Relaxed structures: Pm-3m Cu3Au(100) on I4/mmm Gd2BiO2(001)

1 cell of Cu3Au(100) on 1 of Gd2BiO2(001), with [001] along [010]; the film is strained by +4.2% and +4.2% in the plane and −6.0% along its normal. The learned potential PET-MAD placed the film on the substrate, for up to three pairs of terminations. DFT then relaxed up to 6 Å on each side of the interface, with the rest of the substrate held and the rest of the film rigid, and the same atoms of each slab alone.

The interface (4 Au, 2 Bi, 12 Cu, 4 Gd and 4 O atoms), relaxed in r2SCAN+rVV10:
26
Lattice="3.8821 0 0 0 3.8821 0 0 0 40.32" pbc="T T F"
Bi 3.873 0 7.262
Gd 1.93 1.942 9.726
O 1.932 0.001 10.83
O 3.873 1.942 10.83
Gd 3.871 0.003 11.909
Bi 1.941 1.941 14.109
Gd 0 0.002 16.318
O 0 1.943 17.446
O 1.941 0.002 17.485
Gd 1.941 1.943 18.567
Au 0.001 1.932 20.951
Cu 1.942 3.875 21.129
Cu 1.942 1.934 22.732
Cu 0.001 3.873 22.708
Cu 1.942 3.873 24.427
Au 0.001 1.931 24.464
Cu 1.942 1.931 26.184
Cu 0.001 3.872 26.184
Au 0.001 1.931 27.935
Cu 1.942 3.872 27.935
Cu 1.942 1.93 29.672
Cu 3.881 3.872 29.673
Au 3.881 1.93 31.429
Cu 1.94 3.871 31.44
Cu 1.94 1.93 33.11
Cu 3.881 3.87 33.11

The strained slab of Pm-3m Cu3Au(100) alone (4 Au and 12 Cu atoms), relaxed in r2SCAN+rVV10:
16
Lattice="3.8821 0 0 0 3.8821 0 0 0 25.6" pbc="T T F"
Au 0.004 1.927 6.748
Cu 1.944 3.868 6.907
Cu 1.945 1.927 8.482
Cu 0.003 3.868 8.482
Au 0.004 1.927 10.223
Cu 1.945 3.868 10.201
Cu 1.946 1.928 11.956
Cu 0.004 3.869 11.956
Au 0.004 1.928 13.706
Cu 1.946 3.869 13.706
Cu 1.945 1.927 15.444
Cu 0.002 3.868 15.444
Au 0.002 1.927 17.201
Cu 1.943 3.867 17.211
Cu 1.943 1.927 18.881
Cu 0.002 3.866 18.882

The interface (4 Au, 2 Bi, 12 Cu, 4 Gd and 4 O atoms), relaxed in r2SCAN+rVV10:
26
Lattice="3.8821 0 0 0 3.8821 0 0 0 40.32" pbc="T T F"
Bi 3.873 0 7.253
Gd 1.93 1.942 9.717
O 1.932 0.001 10.82
O 3.873 1.942 10.821
Gd 3.871 0.003 11.899
Bi 1.941 1.941 14.1
Gd 0 0.003 16.308
O 1.941 0.003 17.453
O 0 1.944 17.453
Gd 1.941 1.944 18.552
Cu 1.943 0.005 20.956
Cu 0.003 1.951 20.956
Cu 0.003 0.007 22.629
Au 1.944 1.946 22.652
Cu 1.944 0.005 24.387
Cu 0.003 1.946 24.387
Cu 0.003 0.005 26.121
Au 1.944 1.946 26.121
Cu 1.944 0.005 27.872
Cu 0.003 1.946 27.872
Cu 3.881 0.005 29.614
Au 1.943 1.946 29.6
Cu 1.935 0.004 31.36
Cu 0.002 1.95 31.361
Cu 3.879 0.007 32.957
Au 1.942 1.945 33.111

The strained slab of Pm-3m Cu3Au(100) alone (4 Au and 12 Cu atoms), relaxed in r2SCAN+rVV10:
16
Lattice="3.8821 0 0 0 3.8821 0 0 0 25.6" pbc="T T F"
Cu 1.944 0.004 6.758
Cu 0.005 1.945 6.758
Cu 0.004 0.004 8.413
Au 1.946 1.946 8.412
Cu 1.946 0.005 10.149
Cu 0.005 1.946 10.149
Cu 0.006 0.005 11.892
Au 1.947 1.946 11.892
Cu 1.947 0.005 13.643
Cu 0.006 1.946 13.643
Cu 0.002 0.005 15.386
Au 1.946 1.946 15.371
Cu 1.938 0.004 17.131
Cu 0.005 1.95 17.132
Cu 0 0.007 18.729
Au 1.945 1.945 18.882

The interface (4 Au, 2 Bi, 12 Cu, 4 Gd and 4 O atoms), relaxed in r2SCAN+rVV10:
26
Lattice="3.8821 0 0 0 3.8821 0 0 0 38.4" pbc="T T F"
Gd 1.939 1.944 6.743
O 1.94 0.002 7.697
O 3.88 1.944 7.694
Gd 3.878 0.002 8.917
Bi 1.941 1.941 10.967
Gd 0.005 0.003 13.083
O 1.946 0.003 14.248
O 0.005 1.944 14.248
Gd 1.946 1.944 15.347
Bi 0.015 0.003 17.578
Cu 0.025 1.944 19.476
Cu 1.96 3.881 19.477
Cu 0.024 0.001 21.218
Au 1.965 1.94 21.238
Cu 1.967 0 22.963
Cu 0.025 1.944 22.963
Cu 0.025 0 24.707
Au 1.966 1.941 24.707
Cu 1.966 0 26.457
Cu 0.025 1.941 26.457
Cu 0.022 0 28.2
Au 1.966 1.941 28.185
Cu 0.024 1.945 29.946
Cu 1.958 3.881 29.946
Cu 0.02 0.002 31.543
Au 1.964 1.94 31.696
